Relaxed structures: Pnma NiSi(111) on I4/mmm Bi2O2Se(101)

2 cells of NiSi(111) on 3 of Bi2O2Se(101), with [01-1] along [1-1-1]; the film is strained by +3.4% and −4.8% in the plane and +0.7% along its normal. The learned potential PET-MAD placed the film on the substrate, for up to three pairs of terminations. DFT then relaxed up to 6 Å on each side of the interface, with the rest of the substrate held and the rest of the film rigid, and the same atoms of each slab alone.

The interface (36 Bi, 40 Ni, 36 O, 18 Se and 40 Si atoms), relaxed in r2SCAN+rVV10:
170
Lattice="1.9422 6.4131 0 -9.7112 6.4131 0 0 0 48" pbc="T T F"
Bi -0.015 1.358 7.063
Bi -5.842 7.771 7.063
Bi -1.958 7.771 7.063
O -1.944 2.594 7.24
O -7.77 9.007 7.24
O -3.886 9.007 7.24
Se -7.763 5.837 8.164
Se -3.879 5.837 8.164
Se 0.006 5.837 8.164
O -0.001 2.232 9.043
O -5.827 8.645 9.043
O -1.943 8.645 9.043
Bi -1.945 3.426 9.252
Bi -7.772 9.839 9.252
Bi -3.887 9.839 9.252
Bi -0.001 0.46 10.638
Bi -5.828 6.873 10.638
Bi -1.943 6.873 10.638
O -1.942 1.754 10.923
O -7.769 8.167 10.923
O -3.884 8.167 10.923
Se -3.884 4.706 11.844
Se 0 4.706 11.844
Se -5.827 11.119 11.844
O 0 1.205 12.769
O -5.827 7.618 12.769
O -1.942 7.618 12.769
Bi -1.942 2.407 13.151
Bi -7.769 8.82 13.151
Bi -3.885 8.82 13.151
Bi -5.827 5.828 14.238
Bi -1.942 5.828 14.238
Bi -7.769 12.241 14.238
O -7.769 7.03 14.62
O -3.885 7.03 14.62
O 0 7.03 14.62
Se -3.885 3.529 15.546
Se 0 3.529 15.546
Se -5.827 9.942 15.546
O 0 0.029 16.471
O -5.827 6.442 16.471
O -1.942 6.442 16.471
Bi -7.769 7.644 16.853
Bi -3.884 7.644 16.853
Bi 0 7.644 16.853
Bi -5.827 4.652 17.94
Bi -1.942 4.652 17.94
Bi -7.769 11.065 17.94
O -7.769 5.854 18.322
O -3.884 5.854 18.322
O 0 5.854 18.322
Se 0 2.353 19.248
Se -5.827 8.766 19.248
Se -1.942 8.766 19.248
O -5.827 5.265 20.173
O -1.942 5.265 20.173
O -7.769 11.678 20.173
Bi -7.769 6.467 20.555
Bi -3.885 6.467 20.555
Bi 0 6.467 20.555
Bi -1.942 3.475 21.642
Bi -7.769 9.888 21.642
Bi -3.885 9.888 21.642
O -3.884 4.677 22.024
O 0 4.677 22.024
O -5.827 11.09 22.024
Se 0.019 1.187 22.927
Se -5.823 7.585 22.945
Se -1.966 7.56 22.866
O -5.88 4.165 23.864
O -1.924 4.183 23.857
O -7.737 10.582 23.877
Bi -7.787 5.376 24.121
Bi -3.83 5.397 24.118
Bi -0.019 5.389 24.164
Bi -1.923 2.466 25.529
O -3.921 3.568 25.54
Bi -3.896 8.924 25.526
Bi -7.787 8.978 25.637
O 0.052 3.677 25.688
O -5.83 10.148 25.75
Se -1.996 6.649 26.455
Se 0.073 0.41 27.185
O -1.988 3.343 27.481
O -3.831 9.687 27.65
Bi -3.806 4.618 27.73
O -7.665 9.705 27.694
Bi -0.276 4.785 27.926
Bi -5.883 11.057 27.925
Se -5.726 6.987 27.966
Ni -8.671 9.308 29.32
Ni -3.136 9.114 29.377
Ni -0.205 0.252 29.528
Ni -4.192 6.516 29.796
Si -0.364 6.844 30.273
Si -6.305 7.051 30.272
Si -0.697 3.461 30.631
Si -4.164 4.429 30.637
Ni -2.041 5.286 30.59
Ni -7.899 5.352 30.645
Si -8.094 11.052 30.637
Si -4.652 9.965 30.74
Ni -2.867 2.646 30.875
Si -8.527 7.663 30.945
Si -2.642 7.551 30.991
Ni -6.788 9.184 31
Ni -0.916 1.456 31.822
Ni -4.782 7.962 31.838
Ni -5.755 5.393 31.954
Ni 0.007 5.314 32.111
Si -2.116 5.709 32.821
Si -7.895 5.691 32.855
Ni -3.792 4.159 32.997
Ni -7.668 10.603 33.004
Si -2.538 2.294 33.159
Si -0.141 3.293 33.18
Si -6.402 8.742 33.211
Si -4.014 9.787 33.198
Ni -8.554 7.907 33.314
Ni -2.755 7.917 33.344
Si -4.441 6.364 33.545
Si 1.396 6.358 33.57
Ni -6.576 6.713 34.335
Ni -0.763 6.696 34.338
Ni -1.779 4.097 34.551
Ni -5.675 10.516 34.593
Si -3.937 4.441 35.332
Si -7.821 10.854 35.332
Ni 0.207 2.894 35.529
Ni -3.677 9.307 35.529
Si -1.957 2.075 35.712
Si -8.232 7.471 35.682
Si -2.405 7.471 35.682
Si -5.841 8.488 35.712
Ni -4.566 6.655 35.865
Ni 1.261 6.655 35.865
Si -6.25 5.108 36.061
Si -0.423 5.108 36.061
Ni -2.567 5.462 36.82
Ni -6.452 11.875 36.82
Ni -3.601 2.851 37.041
Ni -7.486 9.264 37.041
Si 0.095 3.202 37.839
Si -3.79 9.615 37.839
Ni -1.59 1.666 37.976
Ni -5.475 8.079 37.976
Si -4.207 6.246 38.199
Si 1.62 6.246 38.199
Si -7.64 7.261 38.235
Si -1.813 7.261 38.235
Ni -6.382 5.404 38.367
Ni -0.555 5.404 38.367
Si -2.244 3.851 38.54
Si -6.129 10.264 38.54
Ni -4.391 4.223 39.313
Ni -8.275 10.636 39.313
Ni 0.394 1.619 39.576
Ni -3.49 8.032 39.576
Si -1.668 1.947 40.37
Si -5.553 8.36 40.37
Ni -7.354 6.887 40.52
Ni -1.527 6.887 40.52
Ni -2.222 4.269 40.743
Si -3.685 6.031 40.745
Ni -6.106 10.682 40.743
Si -7.569 12.444 40.745
Si -5.942 5.194 40.777
Si -0.115 5.194 40.777
Si -3.899 2.682 40.966
Si -7.783 9.095 40.966

The strained slab of Pnma NiSi(111) alone (40 Ni and 40 Si atoms), relaxed in r2SCAN+rVV10:
80
Lattice="1.9422 6.4131 0 -9.7112 6.4131 0 0 0 25.6" pbc="T T F"
Ni -8.934 8.925 7.129
Ni -3.107 8.925 7.129
Ni -4.179 6.546 7.475
Ni 1.648 6.546 7.475
Si -6.298 6.966 7.732
Si -0.471 6.966 7.732
Si -4.216 4.408 7.969
Si -8.1 10.821 7.969
Si -0.787 3.547 8.2
Ni -7.952 5.319 8.238
Ni -2.125 5.319 8.238
Si -4.672 9.96 8.2
Ni -2.882 2.703 8.485
Ni -6.767 9.116 8.485
Si -8.433 7.518 8.713
Si -2.606 7.518 8.713
Ni -0.895 1.552 9.406
Ni -4.78 7.965 9.406
Ni -5.739 5.361 9.492
Ni 0.088 5.361 9.492
Si -7.851 5.675 10.433
Si -2.024 5.675 10.433
Ni -3.771 4.198 10.532
Ni -7.656 10.611 10.532
Si -2.518 2.338 10.735
Si -0.114 3.374 10.729
Si -6.402 8.751 10.735
Si -3.998 9.787 10.729
Ni -8.57 7.923 10.961
Ni -2.743 7.923 10.961
Si -4.427 6.356 11.087
Si 1.4 6.356 11.087
Ni -6.546 6.732 11.901
Ni -0.719 6.732 11.901
Ni -1.763 4.115 12.147
Ni -5.648 10.528 12.147
Si -3.906 4.466 12.89
Si -7.79 10.88 12.89
Ni 0.238 2.919 13.087
Ni -3.646 9.332 13.087
Si -8.201 7.496 13.239
Si -2.374 7.496 13.239
Si -1.926 2.1 13.27
Si -5.81 8.513 13.27
Ni -4.535 6.68 13.423
Ni 1.292 6.68 13.423
Si -6.219 5.133 13.618
Si -0.392 5.133 13.618
Ni -2.536 5.487 14.378
Ni -6.421 11.9 14.378
Ni -3.57 2.876 14.598
Ni -7.455 9.289 14.598
Si 0.126 3.227 15.397
Si -3.759 9.64 15.397
Ni -1.56 1.691 15.534
Ni -5.444 8.104 15.534
Si -4.176 6.271 15.757
Si 1.651 6.271 15.757
Si -7.609 7.286 15.793
Si -1.782 7.286 15.793
Ni -6.351 5.429 15.925
Ni -0.524 5.429 15.925
Si -2.213 3.876 16.098
Si -6.098 10.29 16.098
Ni -4.36 4.248 16.87
Ni -8.244 10.661 16.87
Ni 0.425 1.644 17.134
Ni -3.459 8.057 17.134
Si -1.637 1.972 17.927
Si -5.522 8.385 17.927
Ni -7.323 6.912 18.078
Ni -1.496 6.912 18.078
Ni -2.191 4.294 18.301
Si -5.911 5.219 18.335
Si -0.084 5.219 18.335
Si -3.654 6.056 18.303
Ni -6.075 10.707 18.301
Si -7.538 12.469 18.303
Si -3.868 2.707 18.523
Si -7.752 9.12 18.523

The interface (36 Bi, 40 Ni, 36 O, 18 Se and 40 Si atoms), relaxed in r2SCAN+rVV10:
170
Lattice="1.9422 6.4131 0 -9.7112 6.4131 0 0 0 48" pbc="T T F"
Bi -0.015 1.358 7.043
Bi -5.842 7.771 7.043
Bi -1.958 7.771 7.043
O -1.944 2.594 7.219
O -7.77 9.007 7.219
O -3.886 9.007 7.219
Se -7.763 5.837 8.143
Se -3.879 5.837 8.143
Se 0.006 5.837 8.143
O -0.001 2.232 9.022
O -5.827 8.645 9.022
O -1.943 8.645 9.022
Bi -1.945 3.426 9.231
Bi -7.772 9.839 9.231
Bi -3.887 9.839 9.231
Bi -0.001 0.46 10.617
Bi -5.828 6.873 10.617
Bi -1.943 6.873 10.617
O -1.942 1.754 10.902
O -7.769 8.167 10.902
O -3.884 8.167 10.902
Se -3.884 4.706 11.823
Se 0 4.706 11.823
Se -5.827 11.119 11.823
O 0 1.205 12.749
O -5.827 7.618 12.749
O -1.942 7.618 12.749
Bi -1.942 2.407 13.13
Bi -7.769 8.82 13.13
Bi -3.885 8.82 13.13
Bi -5.827 5.828 14.218
Bi -1.942 5.828 14.218
Bi -7.769 12.241 14.218
O -7.769 7.03 14.6
O -3.885 7.03 14.6
O 0 7.03 14.6
Se -3.885 3.529 15.525
Se 0 3.529 15.525
Se -5.827 9.942 15.525
O 0 0.029 16.451
O -5.827 6.442 16.451
O -1.942 6.442 16.451
Bi -7.769 7.644 16.833
Bi -3.884 7.644 16.833
Bi 0 7.644 16.833
Bi -5.827 4.652 17.92
Bi -1.942 4.652 17.92
Bi -7.769 11.065 17.92
O -7.769 5.854 18.302
O -3.884 5.854 18.302
O 0 5.854 18.302
Se 0 2.353 19.227
Se -5.827 8.766 19.227
Se -1.942 8.766 19.227
O -5.827 5.265 20.153
O -1.942 5.265 20.153
O -7.769 11.678 20.153
Bi -7.769 6.467 20.535
Bi -3.885 6.467 20.535
Bi 0 6.467 20.535
Bi -1.942 3.475 21.622
Bi -7.769 9.888 21.622
Bi -3.885 9.888 21.622
O -3.884 4.677 22.004
O 0 4.677 22.004
O -5.827 11.09 22.004
Se -0.033 1.202 22.938
Se -5.842 7.575 22.862
Se -1.884 7.661 23.013
O -1.929 4.128 23.788
O -5.817 4.146 23.863
O -7.817 10.547 23.854
Bi 0.033 5.319 24.119
Bi -3.995 5.348 24.213
Bi -7.745 5.375 24.191
Bi -2.036 2.405 25.203
Bi -7.747 8.843 25.515
Bi -3.815 8.889 25.646
O -0.159 3.644 25.694
O -3.798 3.655 25.676
O -5.837 10.007 25.674
Se -5.881 6.523 26.462
Se 0.042 0.135 26.674
Se -1.842 7.211 27.604
O -7.928 9.615 27.599
Bi 0.087 4.65 27.701
O -4.007 9.62 27.656
Bi -5.784 11.06 27.805
O -0.903 2.633 28.393
Bi -3.946 4.844 28.374
Ni -8.795 8.127 28.819
Ni -3.342 8.477 29.139
Si -1.46 2.528 29.927
Si -5.486 8.648 30.028
Ni -1.237 7.302 30.076
Si -9.293 6.402 30.202
Ni -7.145 7.14 30.298
Si -5.814 5.378 30.364
Si 0.057 5.444 30.434
Si -3.39 6.624 30.486
Si -7.869 9.362 30.548
Ni -6.096 10.91 30.518
Si -3.84 3.059 30.641
Ni -2.168 4.68 30.623
Ni -0.169 3.468 31.535
Ni -4.054 9.756 31.451
Ni -1.174 0.879 31.627
Ni -5.136 7.168 31.839
Si -1.387 7.526 32.406
Si -7.272 7.609 32.487
Ni -8.921 6.047 32.638
Ni -3.114 6.026 32.725
Si -5.713 10.587 32.805
Si -1.823 4.195 32.883
Si -5.274 5.125 32.873
Si 0.576 5.269 32.892
Ni -3.966 3.332 32.971
Ni -7.871 9.803 32.997
Si 0.136 1.849 33.209
Si -3.724 8.23 33.245
Ni -2.017 2.147 33.982
Ni -5.894 8.572 33.997
Ni -6.912 5.973 34.209
Ni -1.094 5.992 34.245
Si -9.069 6.316 34.997
Si -3.242 6.317 34.997
Ni -4.925 4.769 35.194
Ni 0.902 4.769 35.194
Si -3.653 2.933 35.347
Si -7.537 9.346 35.347
Si -1.262 3.95 35.377
Si -5.147 10.363 35.377
Ni 0.013 2.117 35.53
Ni -3.871 8.53 35.53
Si -5.555 6.983 35.725
Si 0.272 6.983 35.725
Ni -7.695 7.333 36.469
Ni -1.868 7.333 36.469
Ni -2.912 4.716 36.713
Ni -6.797 11.129 36.713
Si -5.034 5.097 37.501
Si 0.793 5.097 37.501
Ni -0.897 3.543 37.665
Ni -4.782 9.956 37.665
Si 0.372 1.704 37.855
Si -3.054 2.698 37.851
Si -3.513 8.117 37.855
Si -6.939 9.111 37.851
Ni -5.678 7.274 38.056
Ni 0.149 7.274 38.056
Si -7.385 5.731 38.181
Si -1.558 5.731 38.181
Ni -3.665 6.112 38.997
Ni -7.549 12.525 38.997
Ni -4.671 3.504 39.181
Ni -8.555 9.918 39.181
Si -0.922 3.829 40.039
Si -4.807 10.242 40.039
Ni -2.7 2.395 40.129
Ni -6.584 8.808 40.129
Ni -7.259 6.207 40.346
Ni -1.433 6.207 40.346
Si -8.713 7.934 40.371
Si -2.886 7.934 40.371
Si -5.135 7.22 40.561
Si 0.692 7.22 40.561
Si -3.09 4.586 40.7
Si -6.975 10.999 40.7
Ni -5.182 5.084 41.005
Ni 0.645 5.084 41.005

The strained slab of Pnma NiSi(111) alone (40 Ni and 40 Si atoms), relaxed in r2SCAN+rVV10:
80
Lattice="1.9422 6.4131 0 -9.7112 6.4131 0 0 0 25.6" pbc="T T F"
Ni 0.285 1.852 7.122
Ni -3.599 8.265 7.122
Si -1.805 2.364 7.366
Si -5.69 8.777 7.366
Si -3.612 6.127 7.575
Si -7.496 12.54 7.575
Si -5.882 5.418 7.762
Si -0.055 5.418 7.762
Ni -7.333 7.15 7.8
Ni -1.507 7.15 7.8
Ni -2.178 4.537 8.022
Ni -6.062 10.95 8.022
Si -3.956 3.09 8.089
Si -7.84 9.503 8.089
Ni -0.206 3.431 8.956
Ni -4.091 9.844 8.956
Ni -1.215 0.838 9.114
Ni -5.099 7.252 9.114
Si -7.214 7.582 9.957
Si -1.387 7.582 9.957
Ni -8.934 6.061 10.088
Ni -3.107 6.061 10.088
Si -1.838 4.216 10.286
Si -5.277 5.241 10.293
Si 0.549 5.241 10.293
Si -5.723 10.629 10.286
Ni -4.003 3.387 10.474
Ni -7.888 9.8 10.474
Si 0.14 1.826 10.65
Si -3.744 8.239 10.65
Ni -2.001 2.197 11.44
Ni -5.885 8.611 11.44
Ni -6.924 6.002 11.692
Ni -1.097 6.002 11.692
Si -9.066 6.349 12.436
Si -3.24 6.349 12.436
Ni -4.922 4.802 12.633
Ni 0.904 4.802 12.633
Si -3.65 2.966 12.785
Si -1.259 3.982 12.816
Si -7.535 9.379 12.785
Si -5.144 10.396 12.816
Ni 0.016 2.149 12.969
Ni -3.868 8.562 12.969
Si -5.552 7.016 13.164
Si 0.274 7.016 13.164
Ni -7.692 7.366 13.908
Ni -1.865 7.366 13.908
Ni -2.909 4.749 14.151
Ni -6.794 11.162 14.151
Si -5.031 5.13 14.94
Si 0.795 5.13 14.94
Ni -0.894 3.575 15.104
Ni -4.779 9.988 15.104
Si 0.374 1.736 15.294
Si -3.052 2.73 15.29
Si -3.51 8.149 15.294
Si -6.936 9.143 15.29
Ni -5.675 7.306 15.495
Ni 0.152 7.306 15.495
Si -7.382 5.764 15.62
Si -1.555 5.764 15.62
Ni -3.662 6.145 16.436
Ni -7.547 12.558 16.436
Ni -4.668 3.537 16.619
Ni -8.553 9.95 16.619
Si -0.92 3.861 17.477
Si -4.804 10.274 17.477
Ni -2.697 2.428 17.567
Ni -6.582 8.841 17.567
Ni -7.257 6.239 17.785
Ni -1.43 6.239 17.785
Si -8.71 7.966 17.809
Si -2.883 7.966 17.809
Si -1.247 0.839 18
Si -5.132 7.252 18
Si -3.087 4.618 18.139
Si -6.972 11.031 18.139
Ni -5.179 5.116 18.444
Ni 0.648 5.116 18.444

The interface (36 Bi, 40 Ni, 36 O, 18 Se and 40 Si atoms), relaxed in r2SCAN+rVV10:
170
Lattice="1.9422 6.4131 0 -9.7112 6.4131 0 0 0 48" pbc="T T F"
Bi -0.015 1.358 6.654
Bi -5.842 7.771 6.654
Bi -1.958 7.771 6.654
O -1.944 2.594 6.831
O -7.77 9.007 6.831
O -3.886 9.007 6.831
Se -7.763 5.837 7.754
Se -3.879 5.837 7.754
Se 0.006 5.837 7.754
O -0.001 2.232 8.634
O -5.827 8.645 8.634
O -1.943 8.645 8.634
Bi -1.945 3.426 8.843
Bi -7.772 9.839 8.843
Bi -3.887 9.839 8.843
Bi -0.001 0.46 10.229
Bi -5.828 6.873 10.229
Bi -1.943 6.873 10.229
O -1.942 1.754 10.514
O -7.769 8.167 10.514
O -3.884 8.167 10.514
Se -3.884 4.706 11.434
Se 0 4.706 11.434
Se -5.827 11.119 11.434
O 0 1.205 12.36
O -5.827 7.618 12.36
O -1.942 7.618 12.36
Bi -1.942 2.407 12.742
Bi -7.769 8.82 12.742
Bi -3.885 8.82 12.742
Bi -5.827 5.828 13.829
Bi -1.942 5.828 13.829
Bi -7.769 12.241 13.829
O -7.769 7.03 14.211
O -3.885 7.03 14.211
O 0 7.03 14.211
Se -3.885 3.529 15.136
Se 0 3.529 15.136
Se -5.827 9.942 15.136
O 0 0.029 16.062
O -5.827 6.442 16.062
O -1.942 6.442 16.062
Bi -7.769 7.644 16.444
Bi -3.884 7.644 16.444
Bi 0 7.644 16.444
Bi -5.827 4.652 17.531
Bi -1.942 4.652 17.531
Bi -7.769 11.065 17.531
O -7.769 5.854 17.913
O -3.884 5.854 17.913
O 0 5.854 17.913
Se 0 2.353 18.838
Se -5.827 8.766 18.838
Se -1.942 8.766 18.838
O -5.827 5.265 19.764
O -1.942 5.265 19.764
O -7.769 11.678 19.764
Bi -7.769 6.467 20.146
Bi -3.885 6.467 20.146
Bi 0 6.467 20.146
Bi -1.942 3.475 21.233
Bi -7.769 9.888 21.233
Bi -3.885 9.888 21.233
O -3.884 4.677 21.615
O 0 4.677 21.615
O -5.827 11.09 21.615
Se -1.946 7.553 22.476
Se 0.032 1.226 22.56
Se -5.899 7.641 22.589
O -7.774 10.503 23.404
O -5.86 4.101 23.496
O -1.922 4.136 23.474
Bi -7.77 5.308 23.805
Bi -3.834 5.331 23.809
Bi -0.04 5.39 23.796
Bi -7.78 8.746 24.774
Bi -3.897 8.871 25.141
Bi -1.913 2.409 25.192
O -3.878 3.557 25.271
O 0.119 3.617 25.39
O -5.961 9.983 25.361
Se -1.914 6.539 26.094
Se -5.956 6.529 26.249
Se -0.021 0.036 26.275
O -3.892 9.73 27.125
O -1.945 3.299 27.151
Bi -3.885 4.467 27.433
Bi -0.111 4.657 27.366
Bi -5.687 11.095 27.386
O -8.068 9.717 28.178
Si -7.764 9.499 29.751
Si -3.831 3.179 29.915
Si -5.804 5.668 30.143
Si -9.363 6.524 30.102
Si -0.005 5.757 30.176
Si -3.556 6.55 30.167
Ni -5.947 11.213 30.161
Ni -2.067 4.845 30.255
Ni -7.194 7.376 30.448
Ni -1.407 7.418 30.448
Si -1.548 2.523 30.484
Si -5.431 8.923 30.473
Ni 0.493 2.093 31.293
Ni -3.398 8.529 31.356
Ni -8.15 11.076 31.475
Ni -4.259 4.713 31.615
Si -6.022 10.779 32.347
Si -2.125 4.332 32.391
Ni -6.268 5.897 32.525
Ni -0.439 5.888 32.518
Si -0.199 0.279 32.673
Si -4.085 6.738 32.72
Si -7.554 7.755 32.679
Si -1.708 7.759 32.689
Ni -1.467 2.138 32.903
Ni -5.391 8.57 32.873
Si 0.245 3.673 33.038
Si -3.675 10.098 33.081
Ni -3.464 3.345 33.887
Ni -7.344 9.764 33.865
Ni -2.441 5.945 34.106
Ni -8.27 5.95 34.091
Si -6.125 5.604 34.825
Si -0.292 5.599 34.817
Ni -0.542 0.736 35.059
Ni -4.426 7.149 35.059
Si -1.814 2.572 35.212
Si -8.089 7.968 35.242
Si -2.263 7.968 35.242
Si -5.698 8.985 35.212
Ni 0.346 3.388 35.395
Ni -3.538 9.801 35.395
Si -3.796 4.935 35.59
Si -7.681 11.348 35.59
Ni -1.656 4.58 36.331
Ni -5.541 10.993 36.331
Ni -6.435 7.206 36.577
Ni -0.609 7.206 36.577
Si -0.439 0.405 37.373
Si -4.324 6.818 37.373
Ni -8.456 8.377 37.537
Ni -2.629 8.377 37.537
Si -2.416 2.812 37.711
Si -0.011 3.81 37.73
Si -6.3 9.226 37.711
Si -3.896 10.223 37.73
Ni -3.675 4.654 37.924
Ni -7.559 11.067 37.924
Si -7.775 6.163 38.022
Si -1.948 6.163 38.022
Ni -5.665 5.798 38.92
Ni 0.161 5.798 38.92
Ni -0.81 1.993 39.035
Ni -4.694 8.406 39.035
Si -8.376 7.989 39.825
Si -2.549 7.989 39.825
Ni -2.788 3.137 39.964
Ni -6.672 9.55 39.964
Si -0.688 3.99 40.237
Ni -7.863 5.759 40.216
Ni -2.037 5.759 40.216
Si -4.573 10.404 40.237
Si -4.135 4.851 40.416
Si -8.019 11.264 40.416
Si -6.19 7.383 40.629
Si -0.364 7.383 40.629
Ni -0.22 0.535 41.014
Ni -4.105 6.948 41.014
Ni 0.859 3.042 41.405
Ni -3.026 9.456 41.405

The strained slab of Pnma NiSi(111) alone (40 Ni and 40 Si atoms), relaxed in r2SCAN+rVV10:
80
Lattice="1.9422 6.4131 0 -9.7112 6.4131 0 0 0 25.6" pbc="T T F"
Si -3.818 3.165 6.975
Si -7.703 9.578 6.975
Ni -2.168 4.775 7.288
Si -5.915 5.667 7.261
Si -0.088 5.667 7.261
Si -9.464 6.515 7.275
Si -3.638 6.515 7.275
Ni -6.052 11.188 7.288
Ni -7.296 7.375 7.521
Ni -1.469 7.375 7.521
Si -1.595 2.471 7.633
Si -5.479 8.884 7.633
Ni 0.455 2.115 8.441
Ni -3.429 8.528 8.441
Ni -4.324 4.701 8.688
Ni -8.208 11.114 8.688
Si -2.172 4.354 9.467
Si -6.056 10.767 9.467
Ni -6.304 5.909 9.659
Ni -0.477 5.909 9.659
Si -0.233 0.311 9.828
Si -4.118 6.724 9.828
Si -7.569 7.771 9.779
Si -1.742 7.771 9.779
Ni -1.508 2.152 10.043
Ni -5.393 8.566 10.043
Si 0.178 3.693 10.189
Si -3.707 10.107 10.189
Ni -3.505 3.353 10.992
Ni -7.389 9.766 10.992
Ni -8.314 5.949 11.213
Ni -2.487 5.949 11.213
Si -6.169 5.606 11.951
Si -0.342 5.606 11.951
Ni -0.589 0.738 12.181
Ni -4.473 7.151 12.181
Si -1.861 2.574 12.334
Si -5.745 8.987 12.334
Si -8.136 7.97 12.364
Si -2.309 7.97 12.364
Ni 0.3 3.39 12.517
Ni -3.585 9.803 12.517
Si -3.843 4.937 12.713
Si -7.727 11.35 12.713
Ni -1.703 4.582 13.454
Ni -5.587 10.996 13.454
Ni -6.482 7.208 13.699
Ni -0.655 7.208 13.699
Si -0.486 0.407 14.495
Si -4.37 6.82 14.495
Ni -8.503 8.38 14.66
Ni -2.676 8.38 14.66
Si -2.462 2.815 14.833
Si -6.347 9.228 14.833
Si -0.058 3.812 14.852
Si -3.942 10.225 14.852
Ni -3.722 4.656 15.046
Ni -7.606 11.07 15.046
Si -7.822 6.165 15.144
Si -1.995 6.165 15.144
Ni -5.712 5.8 16.043
Ni 0.115 5.8 16.043
Ni -0.857 1.995 16.157
Ni -4.741 8.408 16.157
Si -8.422 7.991 16.948
Si -2.596 7.991 16.948
Ni -2.835 3.139 17.087
Ni -6.719 9.553 17.087
Ni -7.91 5.762 17.339
Ni -2.083 5.762 17.339
Si -0.735 3.993 17.359
Si -4.62 10.406 17.359
Si -4.181 4.853 17.538
Si -8.066 11.266 17.538
Si -6.237 7.385 17.751
Si -0.41 7.385 17.751
Ni -0.267 0.537 18.136
Ni -4.152 6.951 18.136
Ni 0.812 3.045 18.527
Ni -3.073 9.458 18.527
